Relaxed point defects in HgCa2Se3Ba6O18 (Immm)

Each is one defect in a periodic cell, named by the atoms that it adds and removes. Nearby atoms may have rearranged, and its site needn't be the most stable one. Unless it was free, the lattice is the bulk crystal's, which may come from another functional.

One O vacancy (Ba12Ca4Hg2O35Se6, charge +2), loosely relaxed in r2SCAN:
59
Lattice="5.8145 0 8.2195 -5.8145 0 8.2195 -2.9073 -8.7271 4.1097" pbc="T T T"
O -1.357 -4.691 4.108
O -1.265 -1.293 4.08
O 1.291 -1.282 4.102
O -0.123 -5.894 5.855
O -0.002 -0.002 5.931
Ba -2.877 -0.065 6.113
Ba -2.986 -5.798 6.213
Ba 0.019 -2.831 6.231
O -2.877 -8.718 6.343
O -2.896 -2.921 6.406
Se -2.889 -8.724 8.215
O -4.182 -7.45 8.208
O -1.621 -7.438 8.213
Ca -5.814 -5.826 8.233
Ca -0.001 -5.828 8.206
O -4.2 -4.193 8.235
O -1.622 -4.213 8.227
O 1.621 -4.234 8.193
Se -2.894 -2.938 8.228
Se 2.913 -2.949 8.205
O 1.615 -1.657 8.208
O 4.189 -1.658 8.217
O -4.199 -1.592 8.217
O -1.605 -1.627 8.223
O -2.908 -2.91 10.042
O 2.904 -2.949 10.031
Ba 2.834 -5.801 10.214
Ba -5.818 -2.823 10.2
Ba 2.915 -0.006 10.219
Ba 0.018 -8.726 10.328
Ba -2.839 -5.833 10.251
Ba 0.022 -2.881 10.256
Ba -2.868 -0.058 10.321
O 0.005 -5.802 10.508
O -5.925 -5.879 10.586
Hg -8.689 -8.681 12.318
Hg -2.907 -8.7 12.339
O -4.804 -7.18 12.327
O -1.28 -7.089 12.317
O 1.319 -7.096 12.339
Se 0.005 -5.759 12.329
Se -5.709 -5.663 12.332
O -4.485 -4.493 12.334
O -1.29 -4.518 12.321
O 1.291 -4.512 12.332
Ca -2.85 -2.866 12.343
Ca 2.9 -2.91 12.31
O 1.3 -1.268 12.334
O -1.259 -1.258 12.357
O -0.008 -5.802 14.149
Ba -2.837 -5.832 14.414
Ba 0.005 -2.872 14.399
O -2.899 -8.715 14.619
O -2.904 -2.939 14.607
Se -2.883 -8.707 16.441
O -4.175 -7.431 16.445
O -1.608 -7.429 16.443
O -1.618 -4.229 16.433
O -2.871 -8.697 18.307

One O vacancy (Ba12Ca4Hg2O35Se6, charge +1, atomic moments summing to 0.8 μB), loosely relaxed in r2SCAN:
59
Lattice="5.8145 0 8.2195 -5.8145 0 8.2195 -2.9073 -8.7271 4.1097" pbc="T T T"
O -0.004 -0.021 2.332
O -1.371 -4.692 4.107
O -1.272 -1.323 4.136
O 1.296 -1.296 4.147
Se 0.011 -0.009 4.135
O -0.118 -5.865 5.861
O -0.003 -0.007 5.963
Ba -2.883 -0.088 6.106
Ba -3.003 -5.816 6.224
Ba 0.016 -2.834 6.239
O -2.881 -2.961 6.396
O -1.619 -7.444 8.244
Ca -5.818 -5.834 8.23
Ca -0.001 -5.834 8.206
O -4.18 -4.244 8.239
O -1.61 -4.231 8.226
O 1.632 -4.225 8.194
Se -2.89 -2.964 8.225
Se 2.938 -2.936 8.21
O -4.172 -1.681 8.212
O 1.642 -1.65 8.211
O -1.59 -1.646 8.22
O 4.217 -1.646 8.216
O -4.201 -7.456 8.254
O -2.894 -2.945 10.048
O 2.924 -2.946 10.037
Ba 2.818 -5.804 10.201
Ba 0.023 -2.881 10.247
Ba -5.822 -2.795 10.176
Ba 2.944 -0.008 10.204
Ba 0.045 -8.725 10.347
Ba -2.845 -5.843 10.251
Ba -2.88 -0.077 10.323
O -0.022 -5.777 10.498
O -5.922 -5.86 10.575
Hg -2.912 -8.707 12.337
Hg -8.443 -8.441 12.32
O -4.832 -7.179 12.328
O -1.338 -7.069 12.323
O 1.232 -7.061 12.335
Se -5.73 -5.666 12.327
Se -0.017 -5.747 12.33
O -4.498 -4.502 12.332
O -1.302 -4.5 12.324
O 1.271 -4.492 12.33
Ca -2.862 -2.865 12.341
Ca 2.898 -2.909 12.314
O -1.273 -1.275 12.293
O 1.302 -1.278 12.294
O -0.008 0 14.102
O -0.03 -5.774 14.157
Ba -2.841 -5.829 14.413
Ba 0.003 -2.847 14.423
O -2.89 -8.71 14.587
O -2.888 -2.939 14.609
Se -2.892 -8.716 16.412
O -4.191 -7.428 16.395
O -1.612 -7.429 16.419
O -1.607 -4.229 16.437

One Ba vacancy (Ba11Ca4Hg2O36Se6, charge -2), loosely relaxed in r2SCAN:
59
Lattice="5.8145 0 8.2195 -5.8145 0 8.2195 -2.9073 -8.7271 4.1097" pbc="T T T"
O -1.267 -4.422 4.063
O -1.338 -1.281 4.18
O 1.208 -1.286 4.152
Se -0.037 0 4.165
O 0.004 -5.719 5.864
O -0.024 -0.001 6.004
Ba -2.871 -5.881 6.136
Ba 0.011 -2.887 6.165
Ba -2.905 0 6.247
Ba 2.902 -0.002 6.21
O -2.887 -3.045 6.35
O -3.082 -8.722 6.45
Ca 0.002 -5.969 8.113
O -4.208 -1.775 8.09
O -1.588 -1.772 8.111
O -4.173 -4.306 8.173
O -1.6 -4.31 8.192
O 1.61 -4.222 8.189
Se -2.893 -3.03 8.174
Se 2.895 -2.933 8.196
O 1.604 -1.632 8.2
O 4.187 -1.628 8.214
O -4.247 -7.447 8.296
O -1.704 -7.435 8.267
Hg -5.597 -0.001 8.361
O -2.904 -3.014 9.972
O 2.884 -2.924 10.023
Ba -0.031 -2.895 10.228
Ba -5.783 -2.837 10.246
Ba 2.906 -0.003 10.23
Ba -2.895 -5.841 10.282
Ba 2.897 -5.831 10.277
O 0.004 -5.807 10.478
O -5.796 -5.674 10.462
O -7.116 -6.955 12.195
O -4.498 -6.956 12.216
Ca -2.907 -2.759 12.223
O -1.299 -7.1 12.306
O 1.282 -7.095 12.321
Se -0.012 -5.793 12.308
Se -5.803 -5.697 12.285
O -1.299 -4.506 12.302
O 1.275 -4.52 12.316
O -4.509 -4.417 12.301
Ca 2.897 -2.899 12.319
O -1.204 -1.296 12.37
O 1.332 -1.283 12.421
Se 0.033 0 12.388
Hg -3.114 -8.726 12.481
O -0.022 -5.81 14.136
O -0.008 -0.006 14.235
Ba -2.938 -5.831 14.333
Ba -0.01 -2.897 14.386
O -2.904 -2.917 14.586
O -2.725 -8.718 14.684
Ca -0.01 -5.827 16.431
O -1.631 -4.205 16.421
O -4.114 -7.433 16.489
O -1.578 -7.441 16.539

One Se vacancy (Ba12Ca4Hg2O36Se5, charge -6), loosely relaxed in r2SCAN:
59
Lattice="5.8145 0 8.2195 -5.8145 0 8.2195 -2.9073 -8.7271 4.1097" pbc="T T T"
O -1.294 -4.455 4.076
O -1.528 -1.491 4.115
O 1.531 -1.491 4.101
O -2.854 -8.725 5.816
O -0.022 -5.699 5.923
Ba -0.021 -2.668 5.984
Ba 2.532 -0.001 5.992
Ba -2.6 0.001 6.09
Ba -2.885 -6.055 6.348
O -2.883 -3.023 6.406
O 1.665 -4.261 8.139
O 1.635 -1.751 8.12
O -4.437 -7.234 8.227
O -1.377 -7.234 8.213
Ca 0.083 -5.765 8.17
O -4.198 -4.269 8.183
Se -2.905 -3.005 8.219
Se 2.907 -2.967 8.219
O -4.174 -1.747 8.195
O -1.638 -1.745 8.247
O -1.612 -4.268 8.253
O 4.181 -1.751 8.319
O -2.928 -3.027 10.031
Ba -2.93 -6.053 10.092
O 2.763 -3.001 10.068
Ba -0.012 -2.941 10.181
Ba 2.922 -5.779 10.366
O -5.792 -5.698 10.517
O 0.147 -5.722 10.481
Ba -5.79 -2.67 10.453
O -2.962 -8.725 10.621
O 0.527 0 10.57
O -1.218 -1.272 12.013
O -1.273 -6.972 12.228
O -1.24 -4.462 12.249
O -7.083 -6.977 12.303
Se 0.001 -5.757 12.33
Se -5.815 -5.718 12.33
Ca -2.824 -2.96 12.278
O -4.547 -6.978 12.355
O 1.274 -6.974 12.427
O -4.521 -4.455 12.365
O 1.245 -4.464 12.409
Ca 2.824 -2.958 12.379
Hg -2.905 -8.725 12.654
O 1.217 -1.271 12.651
O -0.144 -5.724 14.178
Ba -2.919 -5.783 14.292
Ba -6.123 -8.726 14.457
Ba 0.016 -2.944 14.477
Ba 0.37 -8.725 14.557
O -2.761 -3.002 14.59
O -4.127 -7.453 16.12
Hg 0.001 0.001 16.117
Se -2.907 -8.725 16.439
Ca -0.082 -5.764 16.489
O -1.664 -4.261 16.519
O -1.69 -7.451 16.759
O -3.437 -8.723 18.198

One Se vacancy (Ba12Ca4Hg2O36Se5, charge -5, atomic moments summing to 0.9 μB), loosely relaxed in r2SCAN:
59
Lattice="5.8145 0 8.2195 -5.8145 0 8.2195 -2.9073 -8.7271 4.1097" pbc="T T T"
O -1.288 -4.435 4.068
O -1.502 -1.447 4.109
O 1.501 -1.44 4.108
O -2.844 -8.725 5.816
O -0.037 -5.694 5.928
Ba -0.021 -2.694 6.034
Ba 2.571 0 6.071
Ba -2.889 -6.03 6.297
O -2.87 -3.029 6.4
O 1.636 -1.748 8.141
O -4.41 -7.274 8.221
O -1.407 -7.284 8.22
Ca 0.076 -5.784 8.172
O -4.195 -4.29 8.175
O 1.659 -4.266 8.157
Se -2.906 -3.021 8.219
Se 2.907 -2.971 8.219
O -4.174 -1.763 8.184
O -1.618 -4.289 8.26
O -1.642 -1.76 8.254
O 4.179 -1.75 8.3
O -2.944 -3.033 10.037
Ba -2.931 -6.029 10.143
O 2.792 -2.994 10.067
Ba -5.538 -8.724 10.246
Ba -0.009 -2.946 10.186
Ba 2.917 -5.778 10.363
Ba -5.795 -2.695 10.405
O -5.778 -5.692 10.511
O 0.116 -5.729 10.482
O -2.967 -8.726 10.622
O 0.515 0.001 10.568
O -1.222 -1.273 12.025
O -7.081 -6.963 12.293
O -1.271 -6.975 12.25
Se 0.001 -5.753 12.33
Se -5.814 -5.704 12.33
O -1.247 -4.458 12.267
Ca -2.831 -2.94 12.281
O -4.547 -6.963 12.363
O 1.272 -6.975 12.409
O 1.249 -4.458 12.393
O -4.527 -4.435 12.371
Ca 2.832 -2.94 12.376
O 1.224 -1.272 12.635
Hg -2.919 -8.725 12.651
O -0.115 -5.73 14.178
Ba -2.917 -5.776 14.295
Ba -6.083 -8.726 14.402
Ba 0.344 -8.725 14.488
Ba 0.009 -2.947 14.472
O -2.791 -2.995 14.591
O -4.13 -7.451 16.133
Se -2.907 -8.725 16.439
Ca -0.075 -5.782 16.487
O -1.659 -4.267 16.503
O -1.683 -7.45 16.743
O -3.419 -8.723 18.201
Hg -2.894 -8.726 20.226

One interstitial O atom (Ba12Ca4Hg2O37Se6, charge -2), loosely relaxed in r2SCAN:
61
Lattice="5.8145 0 8.2195 -5.8145 0 8.2195 -2.9073 -8.7271 4.1097" pbc="T T T"
O 0.012 -0.012 2.366
O -1.321 -4.456 4.127
O -1.315 -1.302 4.096
O 1.279 -1.291 4.144
Se -0.026 -0.005 4.123
O -0.033 -5.74 5.92
O -0.075 -0.028 5.894
Ba -2.926 -5.891 6.135
Ba -0.013 -2.878 6.17
Ba 2.85 -0.074 6.297
O -2.992 -2.79 6.408
Ca -0.051 -5.823 8.138
O -1.655 -4.13 8.082
O -4.249 -7.441 8.224
O 1.603 -4.283 8.223
O -4.222 -4.192 8.186
Se 2.87 -3.03 8.235
Se -2.94 -2.945 8.204
O 1.6 -1.737 8.234
O 4.135 -1.744 8.246
Hg -5.758 -0.078 8.227
Hg -0.105 -0.06 8.23
O -1.669 -7.427 8.251
Ca -5.837 -5.827 8.277
O -4.263 -1.625 8.313
O -1.701 -1.554 8.26
O -2.913 -2.967 10.017
O 0.464 -6.374 10.138
O 2.874 -3.005 10.075
Ba -5.854 -8.696 10.282
Ba -2.966 -5.918 10.327
Ba 2.924 -5.87 10.329
O -0.47 -5.268 10.287
Ba -5.871 -2.879 10.288
Ba 0.025 -2.786 10.256
O -5.823 -5.71 10.51
O 0.104 -0.046 10.54
O -1.558 -7.312 12.34
O -7.084 -7.005 12.316
O -4.569 -6.987 12.331
Se -5.839 -5.729 12.334
O -4.57 -4.437 12.342
Ca -2.952 -2.864 12.331
Ca 2.894 -2.852 12.342
O -1.311 -1.315 12.276
O 1.265 -4.388 12.438
O 1.278 -1.292 12.398
O 1.543 -7.352 12.518
Se -0.063 -5.582 12.526
O -1.367 -4.394 12.602
Ba -0.002 -8.715 14.293
O -0.001 -5.757 14.282
Ba -5.849 -8.697 14.391
Ba -2.945 -5.889 14.381
Ba -0.053 -2.806 14.446
O -2.944 -3.004 14.623
O -4.199 -7.477 16.266
Se -2.929 -8.725 16.422
O -1.618 -7.433 16.473
O -1.649 -4.282 16.457
O -3.015 -8.703 18.195

One interstitial Ba atom (Ba13Ca4Hg2O36Se6, charge +2), loosely relaxed in r2SCAN:
61
Lattice="5.8145 0 8.2195 -5.8145 0 8.2195 -2.9073 -8.7271 4.1097" pbc="T T T"
Hg -0.031 -0.084 0.119
O 0.205 -0.227 2.307
O -1.23 -1.395 4.1
Se 0.094 -0.155 4.073
Ca -2.863 -3.012 4.168
O -1.289 -4.574 4.278
O 1.34 -1.391 4.266
O -0.072 -0.02 5.852
O 0.025 -5.875 6.064
Ba -2.857 -5.914 6.243
Ba 0.015 -3.022 6.265
Ba 2.989 -0.097 6.271
Ba -3.336 -0.61 6.39
O -2.951 -3.18 6.515
O -4.143 -7.582 7.957
O -1.577 -7.556 8.255
Ca 0.081 -5.936 8.301
O -1.522 -4.294 8.339
O 1.668 -4.341 8.281
Se -2.916 -3.136 8.348
Se 2.937 -3.064 8.304
O -4.317 -1.939 8.341
O -1.757 -1.789 8.279
O 1.686 -1.82 8.297
O 4.208 -1.76 8.321
Ba 0.025 -0.079 8.292
O -4.092 -4.487 8.433
Hg -4.592 -7.193 10.011
O 2.931 -3.063 10.126
O -2.864 -3.012 10.166
Ba -5.793 -3.014 10.333
Ba 2.95 -0.134 10.327
Ba 2.933 -5.933 10.39
Ba 0.115 -2.983 10.406
Ba -2.894 -0.113 10.359
Ba -2.401 -5.569 10.457
O 0.167 -5.819 10.597
O -5.936 -5.737 10.618
O 0.086 -0.037 10.701
O -7.07 -7.154 12.436
O -1.165 -7.057 12.372
O -4.569 -7.044 12.404
Se 0.123 -5.836 12.439
O -1.164 -4.511 12.435
O -1.29 -1.351 12.387
O 1.264 -1.442 12.444
Se 0.008 -0.093 12.446
O 1.352 -7.152 12.452
Se -5.849 -5.807 12.511
O -4.549 -4.554 12.459
O 1.381 -4.59 12.461
Ca -2.889 -2.962 12.452
O 0.038 -5.867 14.221
O -0.091 -0.189 14.292
Ba -2.911 -5.871 14.469
Ba -0.061 -3.037 14.472
O -2.867 -3.04 14.698
Ca -0.106 -5.832 16.344
O -1.602 -4.317 16.512
O -4.138 -7.516 16.573
O -1.553 -7.595 16.688

One interstitial Ca atom (Ba12Ca5Hg2O36Se6, charge +2), loosely relaxed in r2SCAN:
61
Lattice="5.8145 0 8.2195 -5.8145 0 8.2195 -2.9073 -8.7271 4.1097" pbc="T T T"
O 0.275 -0.002 2.102
O -1.214 -1.267 3.88
Se 0.072 -0.002 3.915
O 1.343 -1.306 4.032
O -1.021 -4.26 4.14
Ca -2.851 -2.95 4.093
Ba -2.623 -0.002 5.831
O 0.002 -0.002 5.787
O 0.051 -5.804 5.94
Ba 2.655 -0.002 5.989
Ba -2.831 -5.783 6.169
Ba 0.045 -2.869 6.171
O -2.818 -2.965 6.392
O -4.121 -7.464 7.99
O -1.564 -7.426 8.142
Ca -5.756 -5.78 8.204
Ca 0.026 -5.768 8.228
O 1.546 -4.13 8.198
O -1.408 -4.006 8.248
Se -2.89 -3.01 8.219
Se 2.901 -2.999 8.205
O -4.393 -2.089 8.17
O 4.468 -1.976 8.221
O 1.814 -1.503 8.222
O -1.983 -1.358 8.219
Hg -0.073 0 8.219
Hg 4.601 -0.002 8.209
O -3.928 -4.466 8.25
O -2.853 -2.923 10.048
O 2.917 -2.939 10.009
Ba 2.94 -5.779 10.239
Ba -2.862 -5.861 10.28
Ba -5.737 -2.945 10.275
Ba 0.031 -2.871 10.289
Ba 2.662 -0.003 10.445
O -5.729 -5.766 10.503
O 0.001 -5.82 10.515
Ba -2.602 -0.003 10.633
O 0.015 -0.003 10.646
O -4.897 -7.372 12.331
O -1.095 -7.231 12.336
O 1.557 -6.756 12.336
O -7.307 -6.636 12.282
Se -5.802 -5.718 12.33
Se -0.009 -5.733 12.318
O -1.363 -4.601 12.309
O 1.192 -4.394 12.283
Ca -2.881 -2.963 12.337
Ca -7.144 -8.726 12.368
O -4.317 -4.726 12.356
O 1.351 -1.298 12.41
O -1.211 -1.284 12.533
Se 0.086 0 12.519
O 0.007 -5.79 14.121
Ba 0.037 -2.951 14.349
O 0.24 0 14.319
Ba -2.879 -5.859 14.4
O -2.904 -2.914 14.622
O -1.712 -4.338 16.391
O -1.556 -7.43 16.52
O -4.119 -7.445 16.642

One interstitial Ca atom (Ba12Ca5Hg2O36Se6, charge +3, atomic moments summing to 0.9 μB), loosely relaxed in r2SCAN:
61
Lattice="5.8145 0 8.2195 -5.8145 0 8.2195 -2.9073 -8.7271 4.1097" pbc="T T T"
O -0.029 -0.002 2.309
O 1.395 -1.305 3.971
O -1.215 -4.515 4.108
Ca -2.792 -2.948 4.147
Se 0.136 -0.001 4.108
O -1.14 -1.302 4.262
Ba 3.069 -0.002 5.465
O 0.071 -5.796 5.916
O 0.347 0 5.922
Ba -2.792 -5.812 6.194
Ba 0.075 -2.903 6.151
Ba -2.819 -0.001 6.278
O -2.836 -2.936 6.414
O -1.511 -7.425 8.081
Ca 0.076 -5.765 8.178
O -4.121 -4.217 8.219
O -1.543 -4.216 8.224
O 1.741 -4.25 8.207
Se 3.014 -3.052 8.211
Se -2.847 -2.962 8.221
O -4.133 -1.65 8.218
O -1.556 -1.655 8.222
O 1.635 -1.735 8.202
O 4.251 -1.599 8.218
Ca -5.645 -0.001 8.227
Hg -0.095 -0.002 8.198
Hg 2.825 -0.001 8.215
Ca -5.699 -5.782 8.258
O -4.047 -7.427 8.372
O -2.836 -2.933 10.025
O 3.003 -2.92 10.004
Ba 0.069 -2.872 10.244
Ba -2.819 -0.002 10.153
Ba -2.833 -5.828 10.261
Ba 3.025 -5.843 10.276
Ba -5.699 -2.917 10.302
O -5.744 -5.797 10.524
O 0.113 -5.81 10.532
O 0.342 -0.004 10.5
Ba 3.066 -0.003 10.956
O -1.142 -1.308 12.167
O -7.04 -7.081 12.329
O -4.463 -7.076 12.334
O 1.343 -7.129 12.332
O -1.273 -6.995 12.316
Se -5.755 -5.77 12.331
Se 0.104 -5.678 12.325
O -4.452 -4.514 12.332
O -1.169 -4.481 12.318
O 1.43 -4.55 12.328
Ca -2.832 -2.964 12.287
Se 0.13 -0.001 12.32
O 1.393 -1.306 12.457
O 0.094 -5.808 14.118
Ba -2.839 -5.858 14.354
Ba 0.118 -2.887 14.386
O -2.793 -2.921 14.639
O -4.05 -7.423 16.275
O -1.474 -4.179 16.436
O -1.515 -7.422 16.566
O -2.934 -8.726 18.235

One interstitial Hg atom (Ba12Ca4Hg3O36Se6, charge +2), loosely relaxed in r2SCAN:
61
Lattice="5.8145 0 8.2195 -5.8145 0 8.2195 -2.9073 -8.7271 4.1097" pbc="T T T"
O 0.048 -0.002 2.222
O -1.24 -1.299 4.028
O 1.326 -1.302 4.032
Se 0.04 -0.003 3.984
O -1.103 -4.386 4.144
Ca -2.861 -2.957 4.106
O 0.069 -5.819 5.922
Ba -2.618 -0.002 5.907
O 0.044 -0.003 5.856
Ba 2.707 -0.006 5.917
Ba -2.847 -5.803 6.204
Ba 0.049 -2.879 6.166
O -2.841 -2.952 6.412
O -4.147 -7.433 8.139
O -1.581 -7.431 8.144
Ca -5.766 -5.775 8.215
Ca 0.047 -5.796 8.217
O -1.457 -4.125 8.237
O 1.558 -4.133 8.192
Se -2.823 -3 8.223
Se 2.918 -3 8.207
O -4.382 -1.976 8.202
O 4.472 -1.968 8.231
O -1.771 -1.5 8.203
O 1.854 -1.508 8.228
Hg -4.415 0.001 8.219
O -4.014 -4.341 8.254
O 2.935 -2.954 10.018
O -2.838 -2.912 10.032
Ba 2.942 -5.803 10.228
Ba -2.857 -5.852 10.272
Ba -5.757 -2.925 10.307
Ba 0.044 -2.877 10.263
O -5.749 -5.779 10.522
O 0.023 -5.816 10.511
Ba -2.613 -0.004 10.519
Ba 2.715 -0.006 10.518
O 0.05 -0.002 10.575
Hg -2.862 -8.719 12.325
Hg 1.607 -8.717 12.323
O -4.688 -7.238 12.314
O -1.029 -7.24 12.337
O -7.294 -6.748 12.313
O 1.576 -6.74 12.339
Se -5.733 -5.729 12.334
Se 0.011 -5.726 12.319
O -4.362 -4.613 12.346
O -1.364 -4.614 12.308
O 1.192 -4.38 12.289
Ca -2.861 -2.938 12.325
O -1.229 -1.302 12.399
O 1.336 -1.298 12.399
Se 0.056 -0.002 12.447
O 0.028 -5.778 14.13
O 0.054 -0.002 14.21
Ba 0.032 -2.925 14.345
Ba -2.864 -5.85 14.381
O -2.883 -2.91 14.619
O -1.7 -4.335 16.396
O -4.139 -7.432 16.512
O -1.573 -7.431 16.509

One interstitial Se atom (Ba12Ca4Hg2O36Se7, charge +4), loosely relaxed in r2SCAN:
61
Lattice="5.8145 0 8.2195 -5.8145 0 8.2195 -2.9073 -8.7271 4.1097" pbc="T T T"
O -0.2 -0.004 1.849
O -1.252 -1.264 3.99
O 1.244 -1.244 3.951
Ca -2.872 -2.926 4.107
Se -0.043 0 4.144
O -1.223 -4.59 4.155
O -0.033 -5.89 5.909
Ba -2.947 -5.775 6.138
Ba 0.045 -2.914 6.219
Ba -2.826 0 6.187
O -2.877 -2.885 6.504
Hg 4.855 -0.003 7.522
O -4.16 -7.465 8.096
O -1.663 -7.484 8.058
O 1.574 -4.214 8.143
Ca 0.082 -5.857 8.243
Ca -5.779 -5.802 8.216
Se 2.883 -3.003 8.214
O 1.636 -1.614 8.164
O -4.686 -1.357 8.163
O -1.506 -4.228 8.293
O -4.129 -4.14 8.267
Se -2.738 -3.044 8.272
O -1.723 -1.571 8.28
Hg 0.039 -0.001 8.284
O 4.221 -1.831 8.38
Se -4.56 -0.003 9.167
O -2.96 -8.725 10.002
O 2.837 -3.013 10.034
O -2.941 -2.836 10.021
Ba -0.394 -8.725 10.108
Ba -5.855 -2.954 10.248
Ba 2.897 0 10.23
Ba -2.861 -5.815 10.328
Ba 2.937 -5.802 10.292
Ba 0.127 -2.919 10.308
O 0.024 -5.839 10.507
O -5.785 -5.844 10.613
O 0.236 -0.004 10.571
O -7.593 -7.374 12.276
O -1.274 -7.112 12.278
Se -0.024 -5.726 12.324
O -1.332 -4.513 12.252
O 1.237 -4.433 12.329
O 1.465 -1.291 12.337
O -4.629 -7.156 12.389
Se -5.645 -5.685 12.38
O -4.414 -4.499 12.4
Ca -2.824 -2.87 12.354
O 1.312 -6.901 12.491
O -1.087 -1.299 12.504
O -0.07 -5.712 14.144
Ba -2.781 -5.808 14.419
Ba 0.03 -2.927 14.401
O -2.882 -2.891 14.617
Ba -5.154 -8.726 14.771
O -1.441 -7.437 16.441
O -1.672 -4.296 16.44
Se -2.658 -8.726 16.524
O -3.994 -7.425 16.609
O -2.496 -8.721 18.26

O in place of one Ba atom (Ba11Ca4Hg2O37Se6, charge -2), loosely relaxed in r2SCAN:
60
Lattice="5.8145 0 8.2195 -5.8145 0 8.2195 -2.9073 -8.7271 4.1097" pbc="T T T"
O -0.245 -0.205 2.349
O -1.191 -4.373 3.967
O 1.188 -1.27 4.321
O -1.347 -1.247 4.258
O -0.058 -5.671 5.842
Ba -2.971 -5.844 6.083
O -2.836 -3.128 6.243
Ba 0.069 -2.785 6.216
O -4.201 -1.783 7.897
Se -2.863 -2.994 7.975
O -1.653 -1.7 8.011
O -1.685 -7.441 8.085
Ca 0.006 -5.922 8.097
O -4.228 -7.41 8.155
O -4.122 -4.246 8.186
O -1.602 -4.23 8.243
O 1.648 -4.242 8.169
Se 2.939 -2.924 8.171
O 1.67 -1.679 8.165
O 4.223 -1.678 8.171
Se -2.942 -8.712 8.318
O -2.816 -2.873 9.945
O 2.935 -2.93 10.004
O -2.952 -8.546 10.065
Ba -5.761 -8.648 10.237
Ba 2.862 -5.851 10.223
Ba -5.826 -2.874 10.189
Ba 0.085 -2.844 10.166
Ba -2.85 -5.904 10.331
Ba 0.033 -8.691 10.4
O 0.023 -5.78 10.412
O -3.283 -1.564 10.414
O -5.687 -5.742 10.465
O 0.149 -0.018 10.526
O -7.172 -6.855 12.124
O -1.27 -4.434 12.218
O 1.294 -4.439 12.232
Ca 2.928 -2.859 12.238
O -4.567 -7.033 12.34
O -1.245 -6.99 12.302
O 1.305 -6.99 12.311
Se 0.019 -5.741 12.266
Se -5.771 -5.65 12.277
O -4.431 -4.466 12.287
Ca -2.885 -2.748 12.332
O -1.165 -1.29 12.353
O 1.388 -1.235 12.356
Hg -7.637 -8.641 13.112
Hg -4.807 -8.645 13.841
O 0.015 -5.676 14.116
Ba -0.034 -8.698 14.182
Ba -2.826 -5.815 14.296
Ba -0.036 -2.823 14.328
O -2.861 -2.962 14.558
O -4.144 -7.432 16.354
O -1.569 -7.387 16.407
Ca 0.021 -5.802 16.394
O -1.596 -4.231 16.416
Se -2.839 -8.707 16.473
O -2.857 -8.642 18.236

O in place of one Ba atom (Ba11Ca4Hg2O37Se6, charge -4), loosely relaxed in r2SCAN:
60
Lattice="5.8145 0 8.2195 -5.8145 0 8.2195 -2.9073 -8.7271 4.1097" pbc="T T T"
O -0.314 -0.004 2.352
O -1.263 -4.394 4.012
O -1.45 -1.274 4.161
O 1.043 -1.332 4.165
Se -0.154 0.001 4.194
O 0.018 -5.678 5.793
Ba -2.974 -5.887 6.055
Ba 0.019 -2.853 6.154
Ba -2.9 -0.001 6.208
Ba 2.902 0 6.247
O -2.899 -3.091 6.304
Ca -0.003 -6.213 7.956
O -4.201 -1.819 8.045
O -1.576 -1.816 8.04
O -1.593 -4.358 8.112
O -4.171 -4.332 8.121
O 1.614 -4.271 8.1
Se -2.88 -3.083 8.114
Se 2.884 -2.945 8.122
O 1.613 -1.698 8.142
O 4.158 -1.69 8.15
O -4.352 -7.445 8.266
O -1.853 -7.4 8.263
Hg -1.474 -0.002 9.41
O -2.881 -3.061 9.899
O 2.883 -2.982 9.977
O -3.028 -8.721 10.066
Ba 0.04 -2.973 10.118
Ba 2.891 -0.002 10.076
Ba -5.878 -2.829 10.164
Ba -2.885 -5.874 10.266
Ba 2.882 -5.888 10.257
O 0 -5.801 10.375
O -5.804 -5.637 10.416
O 0.332 -0.002 10.61
O -2.9 -0.054 11.008
O -7.116 -6.907 12.145
Ca -2.909 -2.491 12.052
O -4.488 -6.913 12.153
Se -0.024 -5.775 12.233
Se -5.788 -5.642 12.225
O -1.294 -4.454 12.21
O 1.269 -4.485 12.23
O -4.501 -4.371 12.227
O -1.293 -7.025 12.256
O 1.248 -7.032 12.264
Ca 2.887 -2.906 12.267
O -1.057 -1.333 12.404
O 1.434 -1.273 12.434
Hg -7.185 -8.705 13.5
O -0.024 -5.739 14.088
Ba -2.869 -5.749 14.224
Ba -0.021 -2.831 14.367
O -2.907 -2.926 14.485
O -1.639 -4.238 16.34
Ca -0.021 -5.816 16.379
Se -2.766 -8.725 16.543
O -3.974 -7.395 16.499
O -1.478 -7.444 16.538
O -2.821 -8.717 18.313

O in place of one Ba atom (Ba11Ca4Hg2O37Se6, charge -3, atomic moments summing to 0.9 μB), loosely relaxed in r2SCAN:
60
Lattice="5.8145 0 8.2195 -5.8145 0 8.2195 -2.9073 -8.7271 4.1097" pbc="T T T"
O -1.285 -4.436 4.02
O -1.351 -1.32 4.122
O 1.153 -1.26 4.06
O -0.013 -5.714 5.815
O -0.075 -0.006 5.912
Ba -2.988 -5.842 6.046
Ba 0.03 -2.833 6.154
Ba 2.904 0.001 6.225
O -2.917 -3.029 6.325
O -3.191 -8.699 6.42
Ca -0.025 -6.076 8.026
O -4.174 -4.303 8.143
O -1.595 -4.301 8.115
O 1.623 -4.288 8.104
Se -2.89 -3.044 8.142
Se 2.891 -2.953 8.125
O -4.205 -1.77 8.098
O -1.587 -1.765 8.051
O 1.614 -1.715 8.135
O 4.156 -1.691 8.145
O -4.391 -7.499 8.249
O -1.895 -7.323 8.22
Se -3.042 -8.698 8.266
Hg -1.508 -0.036 9.45
O -2.873 -3.025 9.927
O 2.889 -2.987 9.975
Ba 0.056 -2.973 10.127
Ba 2.87 -5.906 10.243
Ba -5.873 -2.841 10.162
Ba -5.809 -8.726 10.306
Ba -2.895 -5.882 10.291
O 0 -5.795 10.375
O -5.801 -5.683 10.437
O 0.306 -0.046 10.552
O -2.921 -0.074 11.227
Ca -2.867 -2.642 12.133
O -7.125 -6.953 12.151
O -4.501 -6.952 12.198
Se -0.02 -5.773 12.238
Se -5.801 -5.673 12.249
O -1.304 -4.469 12.215
O 1.261 -4.465 12.231
O -1.279 -7.032 12.254
O 1.261 -7.015 12.257
O -4.522 -4.399 12.251
Ca 2.898 -2.899 12.262
O -1 -1.413 12.345
O 1.487 -1.212 12.402
Se 0.129 -0.024 12.39
Hg -7.157 -8.654 13.547
Ba -0.008 -8.725 14.149
O -0.017 -5.734 14.089
Ba -2.861 -5.778 14.252
Ba -0.013 -2.824 14.39
O -2.905 -2.941 14.486
O -1.629 -4.238 16.345
O -4.075 -7.479 16.378
Ca -0.023 -5.821 16.38
O -1.568 -7.398 16.475
O -2.857 -8.707 18.258
